Relaxed structures: P4/mmm CoPt(001) on I41/amd Mo2N(001)

5 cells of CoPt(001) on 2 of Mo2N(001), with [2-10] along [110]; the film is strained by +0.7% and +0.7% in the plane and −0.8% along its normal. The learned potential PET-MAD placed the film on the substrate, for up to three pairs of terminations. DFT then relaxed up to 6 Å on each side of the interface, with the rest of the substrate held and the rest of the film rigid, and the same atoms of each slab alone.

The interface (20 Co, 24 Mo, 12 N and 20 Pt atoms), relaxed in r2SCAN+rVV10:
76
Lattice="4.2552 4.2552 0 -4.2552 4.2552 0 0 0 38.4" pbc="T T F"
N -0.026 2.052 6.714
N -0.026 6.308 6.714
Mo -2.152 2.256 7.009
Mo 2.103 2.256 7.009
Mo -0.014 4.224 7.056
Mo -0.014 8.479 7.056
Mo -2.151 4.263 8.765
Mo 2.104 4.263 8.765
Mo -0.029 2.08 8.883
Mo -0.03 6.335 8.883
N 2.089 2.107 9.005
N 2.089 6.362 9.005
Mo -0.034 4.277 10.81
Mo 4.221 4.277 10.81
N -2.178 4.256 10.891
N 2.077 4.256 10.891
Mo -2.111 2.131 11.075
Mo -2.111 6.386 11.075
Mo 0.03 2.134 12.707
Mo -0.032 6.377 12.707
N -0.004 4.251 12.916
N 4.25 4.251 12.917
Mo 2.132 4.226 12.984
Mo -2.135 4.275 12.986
N -0.008 2.13 14.777
Mo -2.127 6.382 14.796
N 0.002 6.376 14.781
Mo 2.126 6.378 14.932
Mo -4.255 4.255 15.026
Mo 0.001 4.253 15.038
Mo -0.134 2.087 16.845
Mo 2.123 4.162 16.768
Mo -2.126 4.344 16.759
Mo 0.134 6.427 16.848
N -2.128 6.38 16.954
N 2.128 6.381 17.178
Co 4.25 4.256 18.721
Co 0.957 2.693 18.926
Co -1.59 3.347 18.918
Co 1.558 5.163 18.919
Co -0.989 5.818 18.916
Pt -0.844 1.686 20.69
Pt 2.56 3.425 20.723
Pt -2.588 5.085 20.722
Pt 0.815 6.823 20.692
Pt -0.016 4.255 20.765
Co -1.732 3.375 22.55
Co 1.7 5.132 22.549
Co 0.849 2.537 22.559
Co 4.242 4.255 22.568
Co -0.878 5.975 22.559
Pt -0.866 1.702 24.396
Pt 2.539 3.404 24.396
Pt -0.015 4.255 24.396
Pt -2.568 5.106 24.396
Pt 0.836 6.808 24.396
Co 0.836 2.553 26.237
Co -1.717 3.404 26.237
Co 4.241 4.255 26.237
Co 1.688 5.106 26.237
Co -0.866 5.957 26.237
Pt -0.866 1.702 28.078
Pt 2.539 3.404 28.078
Pt -0.015 4.255 28.078
Pt -2.568 5.106 28.078
Pt 0.836 6.808 28.078
Co 0.836 2.553 29.919
Co -1.717 3.404 29.919
Co 4.241 4.255 29.919
Co 1.688 5.106 29.919
Co -0.866 5.957 29.919
Pt -0.866 1.702 31.76
Pt 2.539 3.404 31.76
Pt -0.015 4.255 31.76
Pt -2.568 5.106 31.76
Pt 0.836 6.808 31.76

The strained slab of P4/mmm CoPt(001) alone (20 Co and 20 Pt atoms), relaxed in r2SCAN+rVV10:
40
Lattice="4.2552 4.2552 0 -4.2552 4.2552 0 0 0 25.92" pbc="T T F"
Co 0.831 2.551 6.56
Co -1.723 3.402 6.56
Co 4.235 4.253 6.56
Co 1.682 5.104 6.56
Co -0.871 5.955 6.56
Pt -0.872 1.7 8.363
Pt 2.533 3.402 8.363
Pt -0.02 4.253 8.363
Pt -2.574 5.104 8.363
Pt 0.831 6.806 8.363
Co 0.831 2.551 10.192
Co -1.723 3.402 10.192
Co 4.235 4.253 10.192
Co 1.682 5.104 10.192
Co -0.871 5.955 10.192
Pt -0.872 1.7 12.04
Pt 2.533 3.402 12.04
Pt -0.02 4.253 12.04
Pt -2.574 5.104 12.04
Pt 0.831 6.806 12.04
Co 0.831 2.551 13.88
Co -1.723 3.402 13.88
Co 4.235 4.253 13.88
Co 1.682 5.104 13.88
Co -0.871 5.955 13.88
Pt -0.872 1.7 15.721
Pt 2.533 3.402 15.721
Pt -0.02 4.253 15.721
Pt -2.574 5.104 15.721
Pt 0.831 6.806 15.721
Co 0.831 2.551 17.562
Co -1.723 3.402 17.562
Co 4.235 4.253 17.562
Co 1.682 5.104 17.562
Co -0.871 5.955 17.562
Pt -0.872 1.7 19.403
Pt 2.533 3.402 19.403
Pt -0.02 4.253 19.403
Pt -2.574 5.104 19.403
Pt 0.831 6.806 19.403

The interface (20 Co, 24 Mo, 12 N and 20 Pt atoms), relaxed in r2SCAN+rVV10:
76
Lattice="4.2552 4.2552 0 -4.2552 4.2552 0 0 0 38.4" pbc="T T F"
N -0.026 2.052 6.52
N -0.026 6.308 6.52
Mo -2.152 2.256 6.815
Mo 2.103 2.256 6.815
Mo -0.014 4.224 6.862
Mo -0.014 8.479 6.862
Mo -2.151 4.263 8.572
Mo 2.104 4.263 8.572
Mo -0.029 2.08 8.69
Mo -0.03 6.335 8.69
N 2.089 2.107 8.812
N 2.089 6.362 8.812
Mo -0.034 4.277 10.616
Mo 4.221 4.277 10.616
N -2.178 4.256 10.698
N 2.077 4.256 10.698
Mo -2.111 2.131 10.882
Mo -2.111 6.386 10.882
Mo 0.006 2.127 12.522
Mo -0.014 6.383 12.525
N -0.005 4.253 12.737
N -0.005 8.503 12.735
Mo 2.125 4.237 12.771
Mo -2.129 4.257 12.783
Mo -2.112 2.124 14.63
N -0.006 2.125 14.577
Mo 2.11 2.126 14.607
N -0.003 6.379 14.593
Mo -4.23 4.231 14.869
Mo -0.024 4.278 14.875
Mo -2.125 4.26 16.577
N -2.144 6.348 16.648
Mo -0.02 2.124 16.664
N -2.118 2.151 16.677
Mo 2.135 4.232 16.723
Mo 0.012 6.399 16.685
Pt -0.397 0.792 18.944
Pt 0.429 3.386 18.96
Pt 1.285 5.903 19.029
Pt -1.255 6.783 19.033
Pt -2.112 4.217 19.195
Co 1.218 1.736 20.81
Co -1.191 2.434 20.807
Co -0.338 5.116 20.838
Co 0.371 7.578 20.838
Co 2.147 4.218 20.852
Pt -2.111 4.217 22.614
Pt -0.398 0.804 22.69
Pt 0.43 3.376 22.688
Pt 1.304 5.934 22.693
Pt -1.272 6.756 22.692
Co 1.292 1.664 24.508
Co -1.261 2.515 24.508
Co 2.143 4.218 24.508
Co -0.41 5.069 24.508
Co 0.441 7.622 24.508
Pt -0.41 0.813 26.349
Pt 0.441 3.366 26.349
Pt -2.112 4.218 26.349
Pt 1.292 5.92 26.349
Pt -1.261 6.771 26.349
Co 1.292 1.664 28.19
Co -1.261 2.515 28.19
Co 2.143 4.218 28.19
Co -0.41 5.069 28.19
Co 0.441 7.622 28.19
Pt -0.41 0.813 30.03
Pt 0.441 3.366 30.03
Pt -2.112 4.218 30.03
Pt 1.292 5.92 30.03
Pt -1.261 6.771 30.03
Co 1.292 1.664 31.871
Co -1.261 2.515 31.871
Co 2.143 4.218 31.871
Co -0.41 5.069 31.871
Co 0.441 7.622 31.871

The strained slab of P4/mmm CoPt(001) alone (20 Co and 20 Pt atoms), relaxed in r2SCAN+rVV10:
40
Lattice="4.2552 4.2552 0 -4.2552 4.2552 0 0 0 25.92" pbc="T T F"
Pt -0.443 0.827 6.581
Pt 0.408 3.38 6.581
Pt -2.145 4.231 6.581
Pt 1.259 5.933 6.581
Pt -1.294 6.784 6.581
Co 1.259 1.678 8.317
Co -1.294 2.529 8.317
Co 2.11 4.231 8.317
Co -0.443 5.082 8.317
Co 0.408 7.635 8.317
Pt -0.443 0.827 10.227
Pt 0.408 3.38 10.227
Pt -2.145 4.231 10.227
Pt 1.259 5.933 10.227
Pt -1.294 6.784 10.227
Co 1.259 1.678 12.04
Co -1.294 2.529 12.04
Co 2.11 4.231 12.04
Co -0.443 5.082 12.04
Co 0.408 7.635 12.04
Pt -0.443 0.827 13.88
Pt 0.408 3.38 13.88
Pt -2.145 4.231 13.88
Pt 1.259 5.933 13.88
Pt -1.294 6.784 13.88
Co 1.259 1.678 15.721
Co -1.294 2.529 15.721
Co 2.11 4.231 15.721
Co -0.443 5.082 15.721
Co 0.408 7.635 15.721
Pt -0.443 0.827 17.562
Pt 0.408 3.38 17.562
Pt -2.145 4.231 17.562
Pt 1.259 5.933 17.562
Pt -1.294 6.784 17.562
Co 1.259 1.678 19.403
Co -1.294 2.529 19.403
Co 2.11 4.231 19.403
Co -0.443 5.082 19.403
Co 0.408 7.635 19.403
